Relaxed structures: amorphous In40Sn37Zn23 oxide

A learned potential made each cell by melting and quenching, and DFT then relaxed it at 0 K.

A cell of the glass, with its volume free (In16O61Sn14Zn9), relaxed in r2SCAN+rVV10:
100
Lattice="10.8053 0 0 0 10.8053 0 0 0 10.8053" pbc="T T T"
In 10.792 8.291 0.023
O 4.823 8.68 0.273
O 9.175 4.584 0.487
Sn 3.081 7.556 0.505
O 6.882 2.639 0.626
O 1.011 4.1 0.563
O 1.33 6.662 0.62
O 9.252 9.709 0.832
O 1.649 9.224 1.164
O 3.701 3.377 1.322
O 6.327 5.714 1.28
O 6.199 0.225 1.402
O 9.633 7.132 1.478
O 1.193 1.14 1.725
Sn 10.703 2.857 1.677
O 6.921 8.496 1.892
In 8.266 5.593 2.106
O 3.416 0.032 2.225
Zn 0.417 6.047 2.151
Sn 5.076 9.436 2.227
Sn 7.071 1.751 2.426
O 3.827 7.695 2.406
O 9.19 1.721 2.526
In 5.189 4.553 2.574
Sn 8.847 8.683 2.571
Sn 3.105 2.041 2.743
O 10.067 4.516 2.845
Sn 1.429 10.075 3.043
O 5.202 2.419 3.195
O 1.385 3.155 3.257
O 10.696 8.793 3.446
O 7.078 4.651 3.561
O 8.221 10.135 3.783
O 8.528 7.147 3.895
O 0.992 6.24 4.049
O 3.866 5.159 4.058
O 5.334 9.747 4.147
In 2.921 7.09 4.197
O 0.438 0.441 4.428
O 7.416 1.786 4.395
Sn 9.267 0.964 4.547
O 2.494 9.142 4.458
O 3.131 1.429 4.643
Sn 0.291 4.331 4.595
Zn 5.695 1.813 5.179
In 10.255 7.515 5.216
O 10.012 2.719 5.34
In 7.551 5.828 5.276
In 7.049 9.198 5.331
O 5.926 7.225 5.384
In 3.853 10.383 5.571
O 9.806 5.435 5.753
In 1.366 1.645 5.925
In 3.512 4.345 5.936
O 1.58 3.749 6.068
O 6.038 0.071 6.335
O 2.865 6.552 6.301
O 8.924 10.704 6.265
O 8.357 7.817 6.495
O 4.74 2.699 6.571
O 7.324 4.22 6.567
Zn 9.198 3.778 6.839
O 0.542 8.353 6.78
Sn 4.746 7.092 6.952
O 4.13 8.955 7.035
O 2.69 0.483 7.105
O 0.048 1.339 7.549
O 4.716 5.178 7.454
In 10.638 10.111 7.599
In 7.499 0.326 7.791
Sn 5.941 3.661 7.924
In 1.558 6.975 8.059
Zn 3.425 1.661 8.38
Zn 8.683 7.681 8.389
O 7.317 2.246 8.598
O 9.71 3.943 8.684
O 5.514 7.526 8.717
O 1.774 5.046 8.923
O 8.834 9.878 8.878
Zn 0.288 2.601 8.956
In 4.428 9.428 9.027
O 10.448 7.051 9.146
O 4.547 3.02 9.35
O 6.873 4.759 9.363
O 2.664 8.182 9.413
O 6.264 10.552 9.407
O 2 2.251 9.699
O 0.53 10.107 9.673
O 3.851 0.389 9.946
Zn 10.738 5.239 10.014
Sn 8.255 3.369 10.064
O 7.723 7.444 10.073
Zn 9.707 0.229 10.297
Sn 2.857 4.051 10.35
Sn 6.029 6.343 10.253
Zn 5.521 1.381 10.503
O 9.818 2.055 10.635
O 4.023 5.811 10.673
In 2.013 0.269 10.791
In 7.277 9.358 10.762

A cell of the glass, with its volume free (In16O63Sn15Zn9), relaxed in r2SCAN+rVV10:
103
Lattice="10.8177 0 0 0 10.8177 0 0 0 10.8177" pbc="T T T"
O 7.013 3.417 0.117
Zn 6.704 7.571 0.141
O 1.868 3.32 0.222
O 5.537 9.07 0.203
Zn 2.422 9.825 0.225
O 4.34 4.102 0.62
O 1.979 6.018 0.734
O 7.579 5.852 0.821
Zn 9.164 9.757 0.932
O 10.094 5.318 1.017
In 8.41 2.049 1.109
Sn 3.492 2.301 1.099
Sn 5.796 10.783 1.184
O 3.657 0.255 1.256
O 10.49 2.413 1.258
Sn 6.006 4.762 1.478
O 5.262 6.669 1.592
O 10.585 7.789 1.555
O 7.781 0.199 1.662
O 7.971 8.282 1.68
O 2.454 8.655 1.808
In 0.987 4.377 1.872
O 10.796 10.461 1.898
O 5.494 1.861 2.098
In 3.307 6.824 2.213
Sn 9.03 6.642 2.273
O 2.512 2.102 2.836
O 8.108 3.149 2.9
Sn 0.83 8.983 2.937
In 0.473 1.356 3.023
O 5.348 9.984 2.968
In 6.358 8.203 3.069
O 2.511 5.21 3.236
O 5.551 4.237 3.341
O 7.432 6.285 3.5
In 3.805 0.47 3.634
O 0.255 3.42 3.618
Sn 6.508 2.405 3.904
O 10.089 5.957 3.894
O 1.853 10.456 4.1
O 4.853 7.149 4.307
O 10.176 8.705 4.356
In 9.302 4.052 4.489
O 1.84 7.81 4.466
Zn 1.811 4.102 4.605
O 10.19 0.873 4.72
Sn 6.096 5.562 4.814
O 4.806 2.013 4.902
O 7.247 8.89 4.854
O 7.281 0.967 5.078
Zn 3.14 6.418 5.331
In 8.788 10.21 5.314
O 7.282 3.953 5.368
Sn 10.793 7.128 5.523
O 4.203 10.18 5.491
O 2.04 2.71 5.826
Sn 2.387 9.379 5.811
O 1.381 5.589 5.968
O 4.52 5.091 6.074
In 5.614 8.677 6.071
Zn 5.848 0.768 6.421
In 0.312 1.58 6.444
O 9.898 3.328 6.43
In 3.917 3.107 6.515
O 6.566 6.703 6.528
O 9.643 5.944 6.725
O 3.682 7.897 6.729
O 1.033 8.256 6.977
O 9.2 8.556 6.974
O 1.605 10.763 7.119
Zn 8.081 3.419 7.159
O 9.56 0.306 7.373
O 4.342 1.363 7.571
In 0.408 4.601 7.619
O 6.484 10.01 7.622
Sn 8.321 7.014 7.847
O 7.103 1.942 7.858
Sn 5.513 5.794 8.101
O 1.298 2.407 8.309
O 7.47 4.949 8.319
O 4.679 3.997 8.408
In 10.638 9.504 8.367
In 2.599 7.688 8.542
Sn 2.73 0.801 8.64
Sn 8.03 0.335 8.779
O 1.435 5.857 8.985
O 6.65 7.368 8.986
O 3.416 9.708 9.129
Zn 5.38 9.611 9.188
O 4.09 6.455 9.317
In 5.693 2.47 9.368
O 10.248 3.925 9.36
O 9.42 6.709 9.559
O 8.981 9.633 9.749
O 1.068 8.487 9.83
O 1.238 0.396 10.019
O 9.131 1.586 9.961
O 3.824 1.828 10.008
O 6.38 0.595 10.073
Sn 0.276 2.225 10.122
Zn 2.997 4.934 10.119
In 8.587 4.764 10.164
Sn 0.35 6.761 10.606

A cell of the glass, with its volume free (In16O61Sn14Zn9), relaxed in r2SCAN+rVV10:
100
Lattice="10.9279 0 0 0 10.9279 0 0 0 10.9279" pbc="T T T"
O 7.583 7.04 0.102
Sn 8.143 9.032 0.081
O 3.921 4.575 0.234
O 4.692 7.052 0.273
O 4.99 1.572 0.374
Sn 10.144 4.237 0.352
O 9.389 10.532 0.607
O 1.321 8.116 0.74
O 10.262 6.261 0.839
In 3.026 0.697 0.882
Sn 2.183 3.966 0.899
O 6.262 4.316 1.074
In 4.572 8.872 1.212
O 6.562 9.5 1.242
In 0.292 9.873 1.31
O 7.775 1.608 1.419
Sn 4.845 5.745 1.793
Sn 8.445 6.406 1.838
In 6.116 0.488 1.902
O 0.478 3.706 1.912
O 8.836 4.396 1.915
O 8.867 8.325 2.061
O 1.306 0.515 2.2
Zn 7.27 3.223 2.347
O 2.425 5.564 2.292
O 4.203 10.609 2.344
In 0.778 6.911 2.375
O 2.931 2.787 2.74
O 6.67 6.311 2.757
O 4.214 7.517 2.809
O 0.231 8.78 3.31
Sn 1.12 2.07 3.391
O 9.998 2.233 3.445
O 4.804 4.697 3.601
O 9.981 6.178 3.607
O 6.265 1.681 3.742
Sn 9.89 4.201 3.942
Zn 8.82 0.952 3.959
Zn 4.434 2.498 4.054
In 8.994 8.633 4.139
O 7.761 10.374 4.077
O 7.796 3.972 4.218
In 2.702 4.83 4.347
O 0.869 3.826 4.54
Sn 6.426 5.514 4.636
In 3.958 8.029 4.758
O 4.247 0.802 5.075
O 1.339 1.06 5.14
O 7.747 7.081 5.072
Zn 0.96 8.553 5.104
Sn 6.142 0.148 5.215
O 2.186 6.711 5.168
O 5.563 9.207 5.498
O 3.62 3.455 5.677
O 2.586 9.269 5.692
O 5.194 6.636 5.802
O 9.182 1.385 5.947
O 10.183 8.25 5.902
O 9.542 4.413 6.148
Zn 9.469 6.39 6.112
In 7.86 2.96 6.234
Sn 2.816 0.231 6.285
O 6.324 4.311 6.386
Zn 0.071 1.522 6.562
Sn 6.622 7.927 6.73
O 6.656 1.218 6.827
O 7.925 9.449 6.888
Zn 1.964 6.619 7.132
Sn 4.563 3.963 7.356
Zn 8.326 0.249 7.538
O 8.204 6.817 7.57
O 1.387 0.108 7.714
Zn 9.435 8.514 7.789
O 4.105 10.628 7.786
O 0.738 2.768 7.862
O 3.274 5.371 7.872
O 0.164 6.426 7.868
In 10.639 4.445 8.108
O 5.845 7.655 8.547
O 4.478 2.522 8.721
O 9.616 0.844 8.769
O 2.348 7.709 8.864
O 5.699 4.89 9.077
In 2.587 9.754 9.053
In 5.448 0.522 9.198
In 7.445 6.014 9.262
In 4.198 6.6 9.278
In 0.682 1.425 9.479
O 7.024 2.262 9.573
O 9.104 4.695 9.556
O 9.694 8.395 9.673
O 7.328 10.502 9.721
In 0.466 7.097 9.99
O 0.965 4.88 10.312
Sn 5.467 3.326 10.417
Sn 8.522 1.199 10.472
O 4.098 10.121 10.46
O 1.375 10.654 10.517
O 2.198 2.297 10.759
O 10.155 2.335 10.803

A cell of the glass, with its volume free (In16O63Sn15Zn9), relaxed in r2SCAN+rVV10:
103
Lattice="10.8551 0 0 0 10.8551 0 0 0 10.8551" pbc="T T T"
Zn 1.994 8.924 0.016
O 2.682 7.106 0.157
O 7.601 10.316 0.163
O 4.204 3.089 0.28
Sn 0.28 3.637 0.332
O 2.007 4.64 0.276
O 4.289 9.442 0.332
Sn 4.628 7.444 0.675
Sn 8.859 0.924 0.784
O 0.312 8.03 0.832
O 10.409 5.416 1.012
O 8.237 7.17 1.02
O 1.447 2.108 1.088
Sn 5.729 4.254 1.113
Zn 7.317 8.781 1.193
O 9.753 2.704 1.407
O 1.727 10.146 1.541
In 1.444 6.13 1.812
O 5.616 6.178 1.893
O 4.501 1.057 2.109
Sn 3.153 2.718 2.063
O 7.563 1.789 2.199
O 7.505 4.551 2.295
In 3.694 10.066 2.305
O 9.784 10.816 2.325
Sn 0.038 9.144 2.468
O 3.833 7.923 2.647
Sn 8.492 6.25 2.715
O 4.797 3.724 2.82
O 1.952 4.34 2.851
O 6.577 9.385 2.873
Zn 0.475 1.022 3.129
Sn 8.748 3.225 3.121
In 6.249 0.635 3.272
O 1.08 7.489 3.397
O 9.348 8.067 3.374
O 2.217 1.767 3.64
O 9.804 5.116 3.743
In 5.138 6.622 3.888
O 0.725 10.086 4.124
O 10.2 2.302 4.216
O 7.238 6.849 4.262
Sn 7.741 8.972 4.55
O 3.653 10.228 4.474
Zn 5.681 3.397 4.601
In 0.914 3.801 4.637
In 2.41 8.594 4.655
O 7.626 0.15 4.877
O 5.218 1.566 4.876
O 7.673 3.439 4.864
In 10.583 6.913 5.118
Sn 3.25 1.222 5.344
O 5.217 5.065 5.426
O 3.842 7.275 5.445
O 1.372 5.604 5.61
O 6.054 8.94 5.735
O 2.543 3.078 5.892
O 9.196 8.767 5.916
Zn 10.824 10.202 5.944
In 8.882 2.132 6.111
Zn 7.404 5.203 6.129
O 0.977 8.388 6.17
In 3.259 5.032 6.413
O 1.761 0.429 6.5
In 6.078 0.054 6.621
O 10.64 3.452 6.595
O 9.299 6.135 6.57
Sn 4.974 7.797 7.041
O 10.118 0.709 7.201
O 4.231 1.132 7.237
O 7.336 1.485 7.298
O 6.617 6.706 7.448
Zn 8.34 7.937 7.54
O 8.151 3.91 7.607
In 1.022 2.13 7.688
O 3.507 6.6 7.946
Sn 9.946 4.82 8.003
O 4.592 9.445 8.038
Zn 2.95 10.585 8.014
In 0.838 8.005 8.135
O 7.328 9.708 8.152
O 5.455 3.755 8.336
O 2.76 3.948 8.365
O 9.775 8.493 8.849
In 9.093 10.635 8.823
Sn 7.067 2.67 8.899
O 0.729 6.078 8.895
Sn 4.068 2.461 9.069
O 1.811 9.481 9.094
O 2.341 1.356 9.231
O 10.788 3.38 9.246
O 8.731 5.908 9.231
In 6.611 5.825 9.366
O 5.618 1.248 9.577
Sn 2.768 5.571 9.562
In 5.878 9.991 9.749
O 8.511 1.687 9.794
O 6.207 7.845 10.3
O 4.709 5.629 10.397
O 10.361 0.09 10.491
O 7.051 4.062 10.503
In 9.808 7.042 10.507
Zn 1.31 0.577 10.732
